Relaxed structures from a DFT study of one K atom on free-standing monolayer h-BN with a single B vacancy

They can include metastable forms and reference structures, such as a clean host or a free molecule. Learned potentials proposed many of the starting structures, and made any amorphous part.

A slab (B35KN36), relaxed in r2SCAN+rVV10:
72
Lattice="14.9964 0 0 -7.4982 12.9873 0 0 0 14" pbc="T T F"
B 7.496 0 5.721
N 7.496 1.444 5.723
B 6.247 2.165 5.733
B 8.746 2.165 5.728
N 6.247 3.608 5.725
N 8.745 3.608 5.721
B 4.997 4.329 5.732
B 7.496 4.329 5.716
B 9.995 4.33 5.727
N -2.501 5.774 5.727
N -0.002 5.775 5.737
N 2.498 5.774 5.73
N 4.997 5.772 5.723
N 7.496 5.772 5.72
N 9.996 5.772 5.72
B -1.251 6.494 5.72
B 1.248 6.494 5.721
B 3.747 6.494 5.721
B 6.247 6.493 5.727
B 8.746 6.493 5.727
B 11.246 6.494 5.719
N -3.749 7.936 5.726
N -1.251 7.937 5.708
N 1.247 7.937 5.707
N 3.746 7.936 5.725
B -2.501 8.658 5.72
B -0.002 8.658 5.705
B 2.497 8.658 5.718
N -2.499 10.1 5.737
N -0.002 10.101 5.707
N 2.495 10.1 5.732
B -1.251 10.822 5.721
B 1.248 10.822 5.718
N -1.25 12.265 5.73
N 1.246 12.265 5.725
B 4.999 0.001 5.769
B 9.994 0.001 5.761
N 5 1.444 5.766
N 9.993 1.444 5.758
B 3.748 2.165 5.798
B 11.245 2.165 5.789
N -1.255 3.617 5.821
N 1.251 3.617 5.825
N 3.75 3.61 5.766
N 11.243 3.61 5.759
B -0.002 4.331 5.794
B 2.499 4.331 5.769
B 12.494 4.331 5.764
N 6.246 7.934 5.757
N 8.746 7.934 5.758
B 4.996 8.656 5.76
B 7.496 8.657 5.788
B 9.997 8.656 5.763
N -4.994 10.094 5.82
N 4.991 10.094 5.815
B -3.749 10.822 5.794
B 3.746 10.822 5.786
N -3.741 12.264 5.825
N 3.738 12.264 5.815
B 2.494 0.003 5.923
B 12.499 0.003 5.914
N 2.505 1.448 5.887
N 12.488 1.448 5.878
B 1.249 2.16 5.923
B 13.744 2.16 5.919
N 7.496 10.093 5.877
B 6.251 10.824 5.914
B 8.742 10.824 5.918
N -0.002 1.54 6.124
N -6.166 12.217 6.124
N 6.163 12.217 6.117
K 7.491 12.984 8.295
